Relaxed surfaces of B7N7Mo4Se2S6NiCoMnCl6 (P-3)

Miller indices refer to the conventional cell with roughly a = 6.5 Å, c = 31.0 Å. A slab's termination, or an adsorbate's site, needn't be the most stable one. Unless it was free, the lattice is the bulk crystal's, which may come from another functional.

A (0001) slab (14 B, 12 Cl, 2 Co, 2 Mn, 8 Mo, 14 N, 2 Ni, 12 S and 4 Se atoms), relaxed in r2SCAN+rVV10:
70
Lattice="6.5191 0 0 -3.2596 5.6457 0 0 0 42.2286" pbc="T T F"
N 0.931 2.688 7.248
N -1.397 3.496 7.248
B 0 3.764 7.246
N 0.466 5.108 7.248
N 1.397 0.269 7.274
B 2.795 0.537 7.276
N 5.587 1.075 7.274
B 0.466 1.345 7.267
N 3.26 1.882 7.291
B 4.656 2.152 7.276
B 2.328 2.957 7.276
N 2.794 4.301 7.274
B -2.328 4.57 7.267
B 1.862 5.377 7.267
Se 0 0 10.568
S 3.254 0.004 10.694
S 1.636 2.825 10.694
S 4.888 2.816 10.694
Mo 0.004 1.915 12.227
Mo 3.26 1.882 12.227
Mo -1.603 4.684 12.227
Mo 1.599 4.692 12.227
S 3.252 0.002 13.757
S 1.636 2.829 13.757
S 4.891 2.815 13.757
Se 0 0 13.891
Cl 1.003 1.846 17.129
Cl -2.163 3.854 17.129
Cl 1.16 5.591 17.129
Ni 0 0 18.388
Mn 3.26 1.882 18.373
Co 0 3.764 18.381
Cl -1.019 1.866 19.634
Cl 2.153 3.83 19.634
Cl -1.134 5.595 19.634
Cl 4.394 0.051 22.594
Cl 1.107 1.815 22.594
Cl 4.278 3.78 22.594
Ni 0 0 23.84
Co 3.26 1.882 23.848
Mn 0 3.764 23.855
Cl 2.1 0.054 25.1
Cl 5.422 1.792 25.1
Cl 2.257 3.8 25.1
Se 0 0 28.338
S -1.632 2.831 28.472
S 1.624 2.817 28.472
S 0.008 5.644 28.472
Mo 1.661 0.954 30.002
Mo 4.863 0.961 30.002
Mo 3.255 3.731 30.002
Mo 0 3.764 30.002
S -1.629 2.829 31.534
S 1.624 2.821 31.534
S 0.005 5.641 31.534
Se 0 0 31.661
N 0 3.764 34.937
B 1.398 0.269 34.961
N 2.793 0.538 34.98
B 5.587 1.076 34.961
N 0.466 1.345 34.955
B 3.26 1.882 34.982
N 4.656 2.15 34.98
B 0.932 2.689 34.953
N 2.329 2.958 34.98
B -1.397 3.494 34.953
B 2.794 4.301 34.961
N -2.328 4.57 34.955
B 0.465 5.108 34.953
N 1.862 5.377 34.955

A (0001) slab (14 B, 12 Cl, 2 Co, 2 Mn, 8 Mo, 14 N, 2 Ni, 12 S and 4 Se atoms), relaxed in r2SCAN+rVV10:
70
Lattice="6.5191 0 0 -3.2596 5.6457 0 0 0 42.4928" pbc="T T F"
Cl 4.4 0.05 7.246
Cl 1.103 1.81 7.246
Cl 4.276 3.786 7.246
Ni 0 0 8.496
Co 3.26 1.882 8.503
Mn 0 3.764 8.512
Cl 2.104 0.055 9.759
Cl 5.42 1.794 9.759
Cl 2.255 3.797 9.759
Se 0 0 12.996
S -1.631 2.829 13.131
S 1.625 2.819 13.131
S 0.006 5.643 13.131
Mo 1.66 0.955 14.662
Mo 4.862 0.96 14.662
Mo 3.256 3.731 14.662
Mo 0 3.764 14.663
S -1.628 2.828 16.195
S 1.625 2.822 16.195
S 0.003 5.642 16.195
Se 0 0 16.319
B 1.397 0.269 19.61
N 2.793 0.538 19.625
B 5.587 1.076 19.61
N 0.466 1.345 19.602
B 3.26 1.882 19.628
N 4.656 2.15 19.625
B 0.932 2.689 19.601
N 2.329 2.958 19.625
B -1.397 3.494 19.601
N 0 3.764 19.584
B 2.794 4.301 19.61
N -2.328 4.57 19.602
B 0.465 5.108 19.601
N 1.862 5.377 19.602
N 1.397 0.269 22.891
B 2.795 0.537 22.891
N 5.587 1.075 22.891
B 0.466 1.345 22.883
N 3.26 1.882 22.909
B 4.656 2.152 22.891
N 0.931 2.688 22.868
B 2.328 2.957 22.891
N -1.397 3.496 22.868
B 0 3.764 22.865
N 2.794 4.301 22.891
B -2.328 4.57 22.883
N 0.466 5.107 22.868
B 1.862 5.377 22.883
Se 0 0 26.174
S 3.256 0.004 26.298
S 1.635 2.824 26.298
S 4.888 2.818 26.298
Mo 0.003 1.915 27.831
Mo 3.26 1.882 27.83
Mo -1.603 4.685 27.831
Mo 1.599 4.691 27.831
S 3.254 0.002 29.362
S 1.635 2.827 29.362
S 4.89 2.816 29.362
Se 0 0 29.497
Cl 1.004 1.849 32.734
Cl -2.16 3.851 32.734
Cl 1.156 5.591 32.734
Ni 0 0 33.997
Mn 3.26 1.882 33.981
Co 0 3.764 33.99
Cl -1.016 1.86 35.246
Cl 2.157 3.836 35.246
Cl -1.141 5.596 35.246
